Relaxed surfaces of HfTi4N5 (I4/m)

Miller indices refer to the conventional cell with roughly a = 6.8 Å, c = 4.3 Å. A slab's termination, or an adsorbate's site, needn't be the most stable one. Unless it was free, the lattice is the bulk crystal's, which may come from another functional.

A (001) slab (4 Hf, 20 N and 16 Ti atoms), relaxed in r2SCAN:
40
Lattice="6.8035 0 0 0 6.8035 0 0 0 21.4646" pbc="T T F"
Hf 0 0 7.523
N 4.725 0.689 7.479
N 0.689 2.079 7.479
N 3.402 3.402 7.471
N 6.114 4.725 7.479
N 2.079 6.114 7.479
Ti 2.766 1.368 7.662
Ti 5.435 2.766 7.662
Ti 1.368 4.037 7.662
Ti 4.037 5.435 7.662
N 0 0 9.563
N 2.704 1.334 9.637
N 5.469 2.704 9.637
N 1.334 4.1 9.637
N 4.1 5.469 9.637
Ti 4.736 0.661 9.709
Ti 0.661 2.068 9.709
Hf 3.402 3.402 9.708
Ti 6.142 4.736 9.709
Ti 2.068 6.142 9.709
Hf 0 0 11.756
N 4.736 0.698 11.828
Ti 2.741 1.334 11.755
N 0.698 2.068 11.828
Ti 5.469 2.741 11.755
Ti 1.334 4.063 11.755
N 6.105 4.736 11.828
Ti 4.063 5.469 11.755
N 2.068 6.105 11.828
N 3.402 3.402 11.901
Ti 4.77 0.635 13.803
Ti 0.635 2.033 13.803
Ti 6.168 4.77 13.803
Ti 2.033 6.168 13.803
Hf 3.402 3.402 13.942
N 0 0 13.993
N 2.713 1.323 13.985
N 5.481 2.713 13.985
N 1.323 4.091 13.985
N 4.091 5.481 13.985

A (001) slab with CO added as an adsorbate (1 C, 4 Hf, 20 N, 1 O and 16 Ti atoms), relaxed in r2SCAN with the first 20 atoms held:
42
Lattice="6.8035 0 0 0 6.8035 0 0 0 21.4646" pbc="T T F"
N 4.725 0.689 6.229
N 0.689 2.079 6.229
N 3.402 3.402 6.221
N 6.114 4.725 6.229
N 2.079 6.114 6.229
Hf 0 0 6.273
Ti 2.766 1.368 6.412
Ti 5.435 2.766 6.412
Ti 1.368 4.037 6.412
Ti 4.037 5.435 6.412
N 0 0 8.313
N 2.704 1.334 8.387
N 5.469 2.704 8.387
N 1.334 4.1 8.387
N 4.1 5.469 8.387
Ti 4.736 0.661 8.459
Ti 0.661 2.068 8.459
Hf 3.402 3.402 8.458
Ti 6.142 4.736 8.459
Ti 2.068 6.142 8.459
Hf 0 0 10.506
Ti 2.75 1.365 10.538
Ti 5.439 2.75 10.538
Ti 1.365 4.054 10.537
Ti 4.054 5.439 10.537
N 4.734 0.689 10.579
N 0.689 2.07 10.579
N 3.402 3.402 10.626
N 6.115 4.734 10.579
N 2.069 6.115 10.579
Ti 4.767 0.631 12.563
Ti 0.631 2.037 12.563
Ti 6.173 4.767 12.563
Ti 2.037 6.173 12.563
N 0 0 12.742
N 2.711 1.308 12.717
N 5.495 2.711 12.718
N 1.309 4.092 12.718
N 4.092 5.495 12.719
Hf 3.402 3.401 12.81
C 3.421 3.358 15.131
O 3.437 3.319 16.273

A (001) slab with CO added as an adsorbate (1 C, 4 Hf, 20 N, 1 O and 16 Ti atoms), relaxed in r2SCAN with the first 20 atoms held:
42
Lattice="6.8035 0 0 0 6.8035 0 0 0 21.4646" pbc="T T F"
N 4.725 0.689 6.229
N 0.689 2.079 6.229
N 3.402 3.402 6.221
N 6.114 4.725 6.229
N 2.079 6.114 6.229
Hf 0 0 6.273
Ti 2.766 1.368 6.412
Ti 5.435 2.766 6.412
Ti 1.368 4.037 6.412
Ti 4.037 5.435 6.412
N 0 0 8.313
N 2.704 1.334 8.387
N 5.469 2.704 8.387
N 1.334 4.1 8.387
N 4.1 5.469 8.387
Ti 4.736 0.661 8.459
Ti 0.661 2.068 8.459
Hf 3.402 3.402 8.458
Ti 6.142 4.736 8.459
Ti 2.068 6.142 8.459
Hf 0.01 0.023 10.527
Ti 2.711 1.353 10.539
Ti 5.496 2.728 10.535
Ti 1.32 4.039 10.536
Ti 4.067 5.466 10.504
N 4.728 0.695 10.582
N 0.695 2.069 10.554
N 6.108 4.74 10.581
N 2.071 6.106 10.58
N 3.405 3.405 10.65
Ti 4.748 0.634 12.563
Ti 6.172 4.781 12.563
Ti 2.039 6.151 12.561
N 2.745 1.312 12.709
Ti 0.649 2.018 12.707
N 5.457 2.72 12.718
Hf 3.405 3.406 12.699
N 1.326 4.124 12.706
N 4.085 5.48 12.736
N 6.792 6.763 12.734
C 0.7 1.986 14.838
O 0.743 1.963 15.983
